Relaxed structures from a DFT study of N2O adsorbed on hydroxylated β-Ga2O3(010), with 5.8 terminal OH and 5.8 bridging OH per nm²

They can include metastable forms and reference structures, such as a clean host or a free molecule. Learned potentials proposed many of the starting structures, and made any amorphous part.

A slab (Ga48H32N2O89), relaxed in r2SCAN+rVV10 with the first 64 atoms held:
171
Lattice="11.595 0 0 -2.9132 11.8541 0 0 0 29" pbc="T T F"
H 0.086 2.013 5
H 5.877 2.017 5.003
H 3.481 5.823 5.08
H 9.279 5.826 5.08
H 0.776 6.104 5.14
H 6.575 6.106 5.142
H 3.143 9.469 5.338
H 8.938 9.467 5.337
O 2.661 6.245 5.365
O 8.458 6.245 5.366
O -0.102 5.953 5.536
O 5.697 5.956 5.538
O 2.764 10.25 5.752
O 8.56 10.249 5.751
O -0.211 1.915 5.909
O 5.583 1.913 5.912
H -0.789 7.461 6.334
H 5.008 7.463 6.335
H 4.661 0.448 6.402
H 10.461 0.448 6.402
H -1.98 11.414 6.382
H 3.818 11.414 6.382
H 4.384 3.201 6.571
H 10.173 3.206 6.567
Ga 0.117 4.928 7.009
Ga 5.914 4.929 7.009
Ga 2.827 6.977 6.999
Ga 8.624 6.977 7
O 1.466 0.061 7.066
O 7.263 0.061 7.067
O -1.32 7.886 7.054
O 4.476 7.888 7.054
O 1.3 11.826 7.138
O 7.098 11.827 7.137
O 1.547 3.789 7.156
O 7.344 3.789 7.156
O 4.306 3.982 7.152
O 10.102 3.982 7.155
O 1.374 8.075 7.207
O 7.172 8.075 7.207
Ga 1.709 9.922 7.244
Ga 7.506 9.922 7.244
Ga 1.116 1.959 7.26
Ga 6.912 1.959 7.261
Ga 2.921 4.041 8.534
Ga 8.717 4.042 8.535
Ga 4.236 1.048 8.644
Ga 10.034 1.049 8.644
O 2.686 2.036 8.598
O 8.483 2.036 8.598
O 0.06 5.902 8.586
O 5.857 5.903 8.587
O 2.857 5.961 8.554
O 8.654 5.961 8.554
Ga -0.029 7.827 8.558
Ga 5.768 7.827 8.558
O 0.17 9.835 8.603
O 5.967 9.835 8.604
Ga -1.381 10.825 8.586
Ga 4.416 10.825 8.587
O 2.834 9.941 8.747
O 8.632 9.941 8.747
O 0.025 1.931 8.768
O 5.823 1.93 8.769
O 4.151 3.978 10.046
O 9.948 3.978 10.047
O -1.294 7.881 10.038
O 4.504 7.881 10.041
O 1.541 3.847 10.132
O 7.339 3.847 10.133
Ga -0.035 4.837 10.068
Ga 5.762 4.838 10.069
Ga 2.898 7.003 10.072
Ga 8.694 7.004 10.071
O 1.33 8.015 10.139
O 7.127 8.015 10.14
O 4.276 0.048 10.188
O 10.072 0.048 10.188
Ga 1.329 1.868 10.22
Ga 7.127 1.868 10.22
Ga 1.55 9.993 10.214
Ga 7.346 9.992 10.213
O -1.402 11.813 10.157
O 4.395 11.813 10.159
Ga 2.984 4.042 11.559
Ga 8.782 4.043 11.56
O 0.049 5.903 11.567
O 5.847 5.903 11.568
O 2.814 5.959 11.589
O 8.611 5.96 11.589
Ga -0.127 7.82 11.562
Ga 5.668 7.82 11.569
O 0.09 9.8 11.648
O 5.887 9.8 11.649
Ga 4.353 1.065 11.732
Ga 10.149 1.064 11.733
O 0.171 1.922 11.741
O 5.969 1.925 11.743
O 2.776 2.06 11.658
O 8.572 2.061 11.659
O 2.706 9.941 11.749
O 8.503 9.941 11.748
Ga -1.48 10.813 11.714
Ga 4.319 10.813 11.715
O 4.292 4.01 13
O 10.089 4.007 12.999
O -1.415 7.843 13.015
O 4.385 7.839 13.026
Ga 0.081 4.892 13.085
Ga 5.879 4.897 13.088
Ga 2.8 6.954 13.135
Ga 8.593 6.96 13.13
O 1.635 3.908 13.164
O 7.433 3.913 13.172
O 1.245 7.944 13.164
O 7.038 7.942 13.166
Ga 1.442 9.959 13.234
Ga 7.236 9.958 13.233
O 4.263 0.034 13.254
O 10.059 0.032 13.253
Ga 1.407 1.897 13.257
Ga 7.205 1.897 13.258
O -1.436 11.83 13.263
O 4.357 11.83 13.264
Ga 3.204 3.996 14.511
Ga 9.006 3.993 14.513
Ga -0.296 7.847 14.523
Ga 5.5 7.851 14.546
O 0.016 1.97 14.639
O 5.816 1.97 14.643
O 2.778 2.168 14.635
O 8.577 2.164 14.632
O 0.104 5.947 14.611
O 5.895 5.943 14.624
O 0.036 9.694 14.581
O 5.828 9.697 14.581
O 2.845 5.882 14.671
O 8.661 5.891 14.67
O 8.538 9.891 14.735
Ga 4.206 1.027 14.819
Ga 10.004 1.022 14.821
O 2.733 9.897 14.751
Ga -1.407 10.803 14.808
Ga 4.386 10.805 14.81
H -0.036 2.744 15.23
H 5.763 2.746 15.229
H 5.406 5.435 15.32
H -0.351 5.458 15.338
H 3.379 6.403 15.35
H 9.234 6.398 15.325
H 2.198 10.327 15.463
H 8.005 10.295 15.461
O 10.318 4.049 15.876
O 4.532 4.052 15.863
O -1.364 7.518 16.011
O 4.381 7.509 16.002
H -1.828 8.297 16.333
O 1.514 11.847 16.281
O 7.321 11.848 16.286
H 3.937 8.287 16.352
O -1.247 11.539 16.439
O 4.559 11.543 16.44
O 7.261 7.824 16.599
H 0.837 0.085 16.728
H 6.654 0.111 16.728
H 0.639 11.693 16.682
H 6.446 11.691 16.686
H 4.241 4.046 16.779
H 10 4.019 16.782
N 7.235 6.757 17.105
N 7.215 5.738 17.577

A slab (Ga48H32N2O89), relaxed in r2SCAN+rVV10 with the first 64 atoms held:
171
Lattice="11.595 0 0 -2.9132 11.8541 0 0 0 29" pbc="T T F"
H 0.086 2.013 5
H 5.877 2.017 5.003
H 3.481 5.823 5.08
H 9.279 5.826 5.08
H 0.776 6.104 5.14
H 6.575 6.106 5.142
H 3.143 9.469 5.338
H 8.938 9.467 5.337
O 2.661 6.245 5.365
O 8.458 6.245 5.366
O -0.102 5.953 5.536
O 5.697 5.956 5.538
O 2.764 10.25 5.752
O 8.56 10.249 5.751
O -0.211 1.915 5.909
O 5.583 1.913 5.912
H -0.789 7.461 6.334
H 5.008 7.463 6.335
H 4.661 0.448 6.402
H 10.461 0.448 6.402
H -1.98 11.414 6.382
H 3.818 11.414 6.382
H 4.384 3.201 6.571
H 10.173 3.206 6.567
Ga 0.117 4.928 7.009
Ga 5.914 4.929 7.009
Ga 2.827 6.977 6.999
Ga 8.624 6.977 7
O 1.466 0.061 7.066
O 7.263 0.061 7.067
O -1.32 7.886 7.054
O 4.476 7.888 7.054
O 1.3 11.826 7.138
O 7.098 11.827 7.137
O 1.547 3.789 7.156
O 7.344 3.789 7.156
O 4.306 3.982 7.152
O 10.102 3.982 7.155
O 1.374 8.075 7.207
O 7.172 8.075 7.207
Ga 1.709 9.922 7.244
Ga 7.506 9.922 7.244
Ga 1.116 1.959 7.26
Ga 6.912 1.959 7.261
Ga 2.921 4.041 8.534
Ga 8.717 4.042 8.535
Ga 4.236 1.048 8.644
Ga 10.034 1.049 8.644
O 2.686 2.036 8.598
O 8.483 2.036 8.598
O 0.06 5.902 8.586
O 5.857 5.903 8.587
O 2.857 5.961 8.554
O 8.654 5.961 8.554
Ga -0.029 7.827 8.558
Ga 5.768 7.827 8.558
O 0.17 9.835 8.603
O 5.967 9.835 8.604
Ga -1.381 10.825 8.586
Ga 4.416 10.825 8.587
O 2.834 9.941 8.747
O 8.632 9.941 8.747
O 0.025 1.931 8.768
O 5.823 1.93 8.769
O 4.15 3.979 10.049
O 9.947 3.979 10.049
O -1.293 7.878 10.04
O 4.505 7.883 10.039
O 1.543 3.846 10.134
O 7.338 3.849 10.133
Ga -0.034 4.837 10.068
Ga 5.761 4.839 10.07
Ga 2.899 7.003 10.072
Ga 8.694 7.004 10.07
O 1.33 8.011 10.139
O 7.128 8.017 10.138
O 4.276 0.045 10.187
O 10.074 0.052 10.19
Ga 1.329 1.869 10.219
Ga 7.128 1.869 10.22
Ga 1.549 9.989 10.213
Ga 7.346 9.996 10.212
O -1.4 11.813 10.157
O 4.394 11.814 10.158
Ga 2.987 4.043 11.568
Ga 8.779 4.045 11.563
O 0.048 5.896 11.573
O 5.843 5.905 11.57
O 2.816 5.96 11.59
O 8.609 5.962 11.588
Ga -0.126 7.812 11.564
Ga 5.672 7.823 11.564
O 0.093 9.793 11.647
O 5.888 9.807 11.648
Ga 4.357 1.061 11.73
Ga 10.151 1.069 11.735
O 0.175 1.925 11.746
O 5.97 1.924 11.742
O 2.779 2.057 11.657
O 8.573 2.062 11.658
O 2.708 9.932 11.746
O 8.504 9.945 11.746
Ga -1.474 10.808 11.711
Ga 4.316 10.812 11.713
O 4.284 4.014 13.013
O 10.078 4.01 13.008
O -1.414 7.845 13.017
O 4.381 7.851 13.017
Ga 0.081 4.876 13.089
Ga 5.871 4.897 13.091
Ga 2.803 6.952 13.136
Ga 8.591 6.969 13.126
O 4.269 0.021 13.245
O 1.644 3.911 13.172
O 7.427 3.913 13.174
O 1.244 7.933 13.171
O 7.037 7.955 13.153
Ga 1.445 9.949 13.233
Ga 7.239 9.97 13.231
O 10.071 0.046 13.263
Ga 1.427 1.889 13.25
Ga 7.207 1.896 13.259
O -1.429 11.821 13.262
O 4.362 11.827 13.263
Ga 3.199 3.991 14.539
Ga 8.989 4.003 14.519
Ga -0.298 7.84 14.528
Ga 5.499 7.859 14.526
O 0.029 1.99 14.629
O 5.825 1.956 14.646
O 2.794 2.151 14.623
O 8.579 2.168 14.629
O 0.084 5.926 14.622
O 5.905 5.966 14.608
O 0.042 9.688 14.584
O 5.841 9.701 14.587
O 2.868 5.899 14.684
O 8.636 5.908 14.664
O 2.743 9.892 14.745
O 8.536 9.886 14.735
Ga 4.218 1.011 14.809
Ga 10.014 1.047 14.828
Ga -1.406 10.793 14.807
Ga 4.393 10.806 14.811
H 5.72 2.767 15.183
H 0.144 2.644 15.333
H -0.457 5.454 15.305
H 5.467 5.477 15.343
H 3.421 6.419 15.347
H 9.16 6.415 15.35
H 2.207 10.307 15.464
H 8.005 10.299 15.456
O 4.581 4.038 15.843
O 10.231 4.092 15.936
O -1.354 7.518 16.021
O 4.438 7.524 16.018
O 10.252 0.015 16.291
O 1.512 11.842 16.283
H -1.711 8.304 16.444
H 4.023 8.302 16.404
O -1.258 11.519 16.445
O 4.569 11.539 16.442
O 1.649 4.006 16.598
H 0.813 0.035 16.741
H 6.667 0.116 16.727
H 4.311 3.864 16.748
H 0.636 11.687 16.678
H 6.465 11.711 16.691
H 9.84 4.228 16.803
N 1.412 5.056 17.106
N 1.193 6.042 17.592

A slab (Ga48H32N2O89), relaxed in r2SCAN+rVV10 with the first 64 atoms held:
171
Lattice="11.595 0 0 -2.9132 11.8541 0 0 0 29" pbc="T T F"
H 0.086 2.013 5
H 5.877 2.017 5.003
H 3.481 5.823 5.08
H 9.279 5.826 5.08
H 0.776 6.104 5.14
H 6.575 6.106 5.142
H 3.143 9.469 5.338
H 8.938 9.467 5.337
O 2.661 6.245 5.365
O 8.458 6.245 5.366
O -0.102 5.953 5.536
O 5.697 5.956 5.538
O 2.764 10.25 5.752
O 8.56 10.249 5.751
O -0.211 1.915 5.909
O 5.583 1.913 5.912
H -0.789 7.461 6.334
H 5.008 7.463 6.335
H 4.661 0.448 6.402
H 10.461 0.448 6.402
H -1.98 11.414 6.382
H 3.818 11.414 6.382
H 4.384 3.201 6.571
H 10.173 3.206 6.567
Ga 0.117 4.928 7.009
Ga 5.914 4.929 7.009
Ga 2.827 6.977 6.999
Ga 8.624 6.977 7
O 1.466 0.061 7.066
O 7.263 0.061 7.067
O -1.32 7.886 7.054
O 4.476 7.888 7.054
O 1.3 11.826 7.138
O 7.098 11.827 7.137
O 1.547 3.789 7.156
O 7.344 3.789 7.156
O 4.306 3.982 7.152
O 10.102 3.982 7.155
O 1.374 8.075 7.207
O 7.172 8.075 7.207
Ga 1.709 9.922 7.244
Ga 7.506 9.922 7.244
Ga 1.116 1.959 7.26
Ga 6.912 1.959 7.261
Ga 2.921 4.041 8.534
Ga 8.717 4.042 8.535
Ga 4.236 1.048 8.644
Ga 10.034 1.049 8.644
O 2.686 2.036 8.598
O 8.483 2.036 8.598
O 0.06 5.902 8.586
O 5.857 5.903 8.587
O 2.857 5.961 8.554
O 8.654 5.961 8.554
Ga -0.029 7.827 8.558
Ga 5.768 7.827 8.558
O 0.17 9.835 8.603
O 5.967 9.835 8.604
Ga -1.381 10.825 8.586
Ga 4.416 10.825 8.587
O 2.834 9.941 8.747
O 8.632 9.941 8.747
O 0.025 1.931 8.768
O 5.823 1.93 8.769
O 4.15 3.978 10.047
O 9.947 3.978 10.047
O -1.294 7.879 10.039
O 4.504 7.879 10.04
O 1.541 3.846 10.133
O 7.338 3.847 10.133
Ga -0.035 4.837 10.068
Ga 5.762 4.838 10.069
Ga 2.897 7.001 10.074
Ga 8.694 7.002 10.074
O 1.33 8.014 10.139
O 7.128 8.014 10.14
O 4.275 0.048 10.188
O 10.072 0.048 10.188
Ga 1.33 1.868 10.221
Ga 7.127 1.867 10.221
Ga 1.55 9.992 10.212
Ga 7.347 9.992 10.213
O -1.401 11.814 10.157
O 4.396 11.813 10.159
Ga 2.984 4.041 11.561
Ga 8.78 4.042 11.56
O 0.048 5.901 11.568
O 5.847 5.902 11.57
O 2.813 5.958 11.593
O 8.611 5.959 11.594
Ga -0.127 7.818 11.564
Ga 5.67 7.819 11.565
O 0.09 9.799 11.647
O 5.887 9.8 11.649
Ga 4.353 1.064 11.732
Ga 10.15 1.065 11.731
O 0.173 1.921 11.743
O 5.969 1.922 11.742
O 2.776 2.059 11.66
O 8.572 2.06 11.662
O 2.708 9.941 11.745
O 8.504 9.941 11.746
Ga -1.478 10.813 11.714
Ga 4.32 10.815 11.717
O 4.29 4.009 12.999
O 10.092 4.003 12.995
O -1.415 7.844 13.019
O 4.383 7.843 13.019
Ga 0.082 4.893 13.088
Ga 5.879 4.893 13.09
Ga 2.799 6.955 13.139
Ga 8.596 6.957 13.14
O 4.262 0.027 13.25
O 10.057 0.031 13.25
O 1.635 3.906 13.174
O 7.435 3.909 13.172
O 1.244 7.942 13.158
O 7.042 7.945 13.164
Ga 1.443 9.954 13.227
Ga 7.24 9.957 13.232
Ga 1.406 1.894 13.263
Ga 7.202 1.897 13.262
O -1.438 11.826 13.266
O 4.36 11.829 13.27
Ga 3.208 3.99 14.515
Ga 9.014 3.994 14.511
Ga -0.299 7.849 14.529
Ga 5.497 7.85 14.531
O 5.809 1.974 14.634
O 2.782 2.16 14.638
O 0.11 5.954 14.609
O 5.909 5.954 14.611
O 0.042 9.693 14.582
O 5.835 9.697 14.586
O 0.017 1.961 14.65
O 8.573 2.165 14.652
O 2.859 5.884 14.677
O 8.661 5.884 14.677
O 2.739 9.878 14.734
O 8.535 9.888 14.739
Ga 4.21 1.017 14.816
Ga 10.002 1.018 14.816
Ga -1.408 10.794 14.808
Ga 4.387 10.798 14.813
H -0.082 2.772 15.189
H 5.714 2.772 15.192
H -0.331 5.473 15.348
H 5.46 5.471 15.344
H 3.39 6.388 15.362
H 9.193 6.389 15.362
H 2.2 10.288 15.452
H 7.999 10.308 15.456
O 10.351 4.048 15.849
O 4.546 4.05 15.847
O -1.352 7.517 16.02
O 4.446 7.518 16.023
O 1.524 11.835 16.279
O 7.307 11.813 16.264
H -1.738 8.296 16.431
H 4.055 8.296 16.43
O -1.234 11.525 16.441
O 4.489 11.555 16.445
H 0.866 0.105 16.726
H 10.077 3.819 16.742
H 0.65 11.679 16.681
H 6.449 11.675 16.696
H 3.607 11.847 16.717
H 4.304 3.869 16.759
N 6.53 2.487 17.729
N 7.648 2.401 17.797
O 8.823 2.315 17.876

A slab (Ga48H32N2O89), relaxed in r2SCAN+rVV10 with the first 64 atoms held:
171
Lattice="11.595 0 0 -2.9132 11.8541 0 0 0 29" pbc="T T F"
H 0.086 2.013 5
H 5.877 2.017 5.003
H 3.481 5.823 5.08
H 9.279 5.826 5.08
H 0.776 6.104 5.14
H 6.575 6.106 5.142
H 3.143 9.469 5.338
H 8.938 9.467 5.337
O 2.661 6.245 5.365
O 8.458 6.245 5.366
O -0.102 5.953 5.536
O 5.697 5.956 5.538
O 2.764 10.25 5.752
O 8.56 10.249 5.751
O -0.211 1.915 5.909
O 5.583 1.913 5.912
H -0.789 7.461 6.334
H 5.008 7.463 6.335
H 4.661 0.448 6.402
H 10.461 0.448 6.402
H -1.98 11.414 6.382
H 3.818 11.414 6.382
H 4.384 3.201 6.571
H 10.173 3.206 6.567
Ga 0.117 4.928 7.009
Ga 5.914 4.929 7.009
Ga 2.827 6.977 6.999
Ga 8.624 6.977 7
O 1.466 0.061 7.066
O 7.263 0.061 7.067
O -1.32 7.886 7.054
O 4.476 7.888 7.054
O 1.3 11.826 7.138
O 7.098 11.827 7.137
O 1.547 3.789 7.156
O 7.344 3.789 7.156
O 4.306 3.982 7.152
O 10.102 3.982 7.155
O 1.374 8.075 7.207
O 7.172 8.075 7.207
Ga 1.709 9.922 7.244
Ga 7.506 9.922 7.244
Ga 1.116 1.959 7.26
Ga 6.912 1.959 7.261
Ga 2.921 4.041 8.534
Ga 8.717 4.042 8.535
Ga 4.236 1.048 8.644
Ga 10.034 1.049 8.644
O 2.686 2.036 8.598
O 8.483 2.036 8.598
O 0.06 5.902 8.586
O 5.857 5.903 8.587
O 2.857 5.961 8.554
O 8.654 5.961 8.554
Ga -0.029 7.827 8.558
Ga 5.768 7.827 8.558
O 0.17 9.835 8.603
O 5.967 9.835 8.604
Ga -1.381 10.825 8.586
Ga 4.416 10.825 8.587
O 2.834 9.941 8.747
O 8.632 9.941 8.747
O 0.025 1.931 8.768
O 5.823 1.93 8.769
O 4.15 3.979 10.049
O 9.947 3.979 10.05
O -1.293 7.882 10.039
O 4.504 7.879 10.04
O 1.541 3.849 10.133
O 7.34 3.847 10.134
Ga -0.036 4.839 10.07
Ga 5.763 4.837 10.069
Ga 2.896 7.004 10.07
Ga 8.696 7.003 10.072
O 1.33 8.017 10.138
O 7.127 8.011 10.139
O 10.073 0.045 10.186
O 4.276 0.051 10.191
Ga 1.329 1.869 10.22
Ga 7.127 1.869 10.22
Ga 1.548 9.995 10.213
Ga 7.347 9.99 10.213
O -1.404 11.814 10.157
O 4.397 11.813 10.158
Ga 2.981 4.045 11.562
Ga 8.784 4.043 11.568
O 0.045 5.905 11.57
O 5.845 5.895 11.575
O 2.81 5.962 11.588
O 8.612 5.961 11.59
Ga -0.126 7.823 11.564
Ga 5.67 7.812 11.564
O 0.09 9.807 11.647
O 5.89 9.792 11.648
Ga 4.353 1.069 11.735
Ga 10.153 1.061 11.73
O 0.171 1.924 11.741
O 5.972 1.926 11.746
O 2.774 2.062 11.658
O 8.576 2.058 11.657
O 2.705 9.945 11.746
O 8.505 9.932 11.746
Ga -1.482 10.813 11.712
Ga 4.323 10.807 11.711
O 4.279 4.011 13.008
O 10.081 4.014 13.013
O 4.382 7.846 13.017
O -1.418 7.851 13.017
Ga 0.073 4.897 13.091
Ga 5.877 4.875 13.09
Ga 2.792 6.969 13.126
Ga 8.6 6.953 13.136
O 10.065 0.02 13.245
Ga 7.224 1.889 13.249
O 1.628 3.913 13.173
O 7.441 3.911 13.171
O 7.04 7.933 13.172
O 1.238 7.955 13.153
Ga 7.241 9.949 13.234
Ga 1.44 9.97 13.231
O 4.272 0.046 13.263
Ga 1.408 1.896 13.258
O -1.437 11.827 13.262
O 4.368 11.821 13.261
Ga 3.19 4.003 14.519
Ga 8.995 3.992 14.538
Ga 5.497 7.84 14.528
Ga -0.3 7.859 14.526
O 0.026 1.955 14.645
O 5.824 1.993 14.626
O 2.78 2.168 14.628
O 8.591 2.151 14.622
O 5.878 5.926 14.623
O 0.105 5.966 14.608
O 0.042 9.702 14.587
O 5.838 9.688 14.585
O 2.836 5.908 14.663
O 8.663 5.899 14.685
O 2.737 9.888 14.736
O 8.539 9.893 14.746
Ga 4.216 1.048 14.828
Ga 10.014 1.01 14.809
Ga -1.405 10.807 14.81
Ga 4.391 10.795 14.806
H -0.079 2.767 15.183
H 5.953 2.633 15.339
H -0.333 5.477 15.343
H 5.336 5.455 15.306
H 3.36 6.416 15.348
H 9.216 6.42 15.348
H 2.206 10.304 15.456
H 8.003 10.309 15.464
O 10.377 4.039 15.843
O 4.427 4.095 15.939
O -1.362 7.524 16.018
O 4.44 7.518 16.021
O 4.455 0.016 16.29
O 7.309 11.842 16.282
H -1.777 8.302 16.403
H 4.078 8.304 16.44
O -1.228 11.542 16.441
O 4.54 11.531 16.439
O 7.44 3.996 16.59
H 6.61 0.043 16.736
H 0.871 0.122 16.724
H 10.108 3.866 16.748
H 0.668 11.712 16.691
H 6.433 11.687 16.678
H 4.031 4.243 16.802
N 7.199 5.042 17.104
N 6.977 6.024 17.596
